Relaxed surfaces of PdNi2Co3 (C2/m)

Miller indices refer to the conventional cell with roughly a = 4.4 Å, b = 7.6 Å, c = 8.4 Å, beta = 100.0°. A slab's termination, or an adsorbate's site, needn't be the most stable one. Unless it was free, the lattice is the bulk crystal's, which may come from another functional.

A (001) slab (12 Co, 8 Ni and 4 Pd atoms, net moment 29.9 μB), relaxed in r2SCAN:
24
Lattice="4.3672 0 0 2.1836 3.7953 0 0 0 28.6985" pbc="T T F"
Pd 3.601 0 7.063
Ni 1.417 1.267 7.254
Ni 3.601 2.529 7.254
Co 2.162 0 9.229
Co 4.314 1.246 9.234
Co 2.13 2.549 9.234
Co 0.732 0 11.19
Co 2.84 1.303 11.191
Co 5.023 2.492 11.191
Pd 3.609 0 13.274
Ni 1.402 1.28 13.257
Ni 3.586 2.516 13.257
Pd 2.048 0 15.424
Ni 4.254 1.28 15.442
Ni 2.071 2.516 15.442
Co 0.557 0 17.508
Co 2.817 1.303 17.507
Co 5 2.492 17.507
Co 3.495 0 19.47
Co 1.343 1.246 19.465
Co 3.526 2.549 19.465
Ni 4.239 1.267 21.445
Ni 2.056 2.529 21.445
Pd 2.055 0 21.636

A (10-1) slab (30 Co, 20 Ni and 10 Pd atoms, net moment 75.2 μB), relaxed in r2SCAN:
60
Lattice="7.5905 0 0 0 8.7473 0 0 0 22.6573" pbc="T T F"
Pd 0 6.548 7.032
Pd 3.795 0.017 7.084
Ni 1.255 0.098 7.228
Ni 6.336 0.098 7.228
Ni 2.533 6.532 7.194
Ni 5.058 6.532 7.194
Co 1.304 4.362 7.332
Co 3.795 4.352 7.291
Co 6.287 4.362 7.332
Co 0 2.19 7.363
Co 2.512 2.209 7.352
Co 5.078 2.209 7.352
Co 0 3.633 9.223
Ni 1.272 5.84 9.21
Ni 6.319 5.84 9.21
Pd 3.795 5.866 9.242
Ni 2.534 8.13 9.246
Ni 5.056 8.13 9.246
Co 1.283 1.542 9.289
Co 3.795 1.508 9.272
Co 6.308 1.542 9.289
Co 2.514 3.614 9.278
Co 5.076 3.614 9.278
Pd 0 8.064 9.283
Co 2.517 0.867 11.322
Co 5.073 0.867 11.322
Co 1.278 2.938 11.335
Co 6.313 2.938 11.335
Co 3.795 2.976 11.302
Ni 2.503 5.13 11.311
Ni 5.087 5.13 11.311
Pd 0 5.153 11.275
Ni 1.292 7.422 11.347
Ni 6.299 7.422 11.347
Co 0 0.829 11.355
Pd 3.795 7.4 11.382
Co 1.281 0.191 13.38
Co 3.795 0.172 13.435
Co 6.31 0.191 13.38
Co 0 2.297 13.386
Co 2.513 2.263 13.368
Co 5.078 2.263 13.368
Ni 1.261 4.423 13.411
Ni 6.33 4.423 13.411
Pd 3.795 4.488 13.374
Pd 0 6.687 13.415
Ni 2.524 6.712 13.448
Ni 5.067 6.712 13.448
Co 1.283 1.596 15.305
Co 3.795 1.615 15.295
Co 6.307 1.596 15.305
Co 2.491 8.19 15.325
Co 5.099 8.19 15.325
Ni 2.541 3.707 15.43
Ni 5.05 3.707 15.43
Co 0 8.201 15.367
Ni 1.263 6.021 15.463
Ni 6.328 6.021 15.463
Pd 0 3.788 15.573
Pd 3.795 6.004 15.625

A (131) slab (30 Co, 20 Ni and 10 Pd atoms, net moment 75 μB), relaxed in r2SCAN:
60
Lattice="7.5708 0 0 -2.4603 8.7911 0 0 0 22.5986" pbc="T T F"
Pd -1.775 8.444 7.026
Pd 4.439 6.142 7.069
Ni -0.535 6.163 7.187
Ni 1.908 6.153 7.176
Ni 0.756 8.435 7.187
Ni 3.219 8.478 7.178
Co 1.962 1.811 7.323
Co 4.451 1.784 7.339
Co 6.958 1.815 7.324
Co 0.674 3.974 7.273
Co 3.156 3.959 7.322
Co 5.775 3.967 7.319
Co 0.671 1.085 9.242
Co 1.956 3.204 9.25
Co 4.473 3.212 9.214
Ni 3.233 5.431 9.215
Ni 5.708 5.447 9.183
Ni -0.554 7.746 9.185
Pd 2.014 7.716 9.234
Ni 4.54 7.718 9.188
Co 3.171 1.12 9.262
Co 5.747 1.121 9.259
Co -0.601 3.205 9.257
Pd 0.656 5.446 9.275
Co 1.971 0.399 11.293
Co 4.472 0.395 11.344
Co 6.976 0.394 11.277
Co 0.691 2.497 11.255
Co 3.192 2.494 11.305
Co 5.758 2.498 11.322
Ni -0.572 4.675 11.314
Ni 1.957 4.677 11.269
Pd 4.46 4.701 11.32
Pd -1.758 6.982 11.279
Ni 0.745 7.006 11.33
Ni 3.275 7.009 11.284
Co 1.992 1.772 13.337
Co 6.987 1.771 13.339
Pd 2.046 6.237 13.324
Co 0.747 8.48 13.349
Co 3.304 8.478 13.342
Co 4.492 1.808 13.356
Ni 3.257 3.937 13.414
Pd 0.689 3.967 13.365
Ni 5.733 3.965 13.41
Ni 4.566 6.237 13.415
Ni -0.53 6.252 13.384
Co -1.77 8.472 13.385
Co 0.712 1.109 15.259
Co 3.201 1.081 15.276
Co 5.776 1.078 15.274
Co -0.453 7.725 15.276
Co 2.028 7.71 15.326
Co 4.498 7.716 15.279
Ni -0.516 3.205 15.421
Ni 1.947 3.248 15.412
Ni 0.795 5.53 15.423
Ni 3.238 5.52 15.412
Pd 5.835 5.542 15.53
Pd 4.477 3.24 15.573
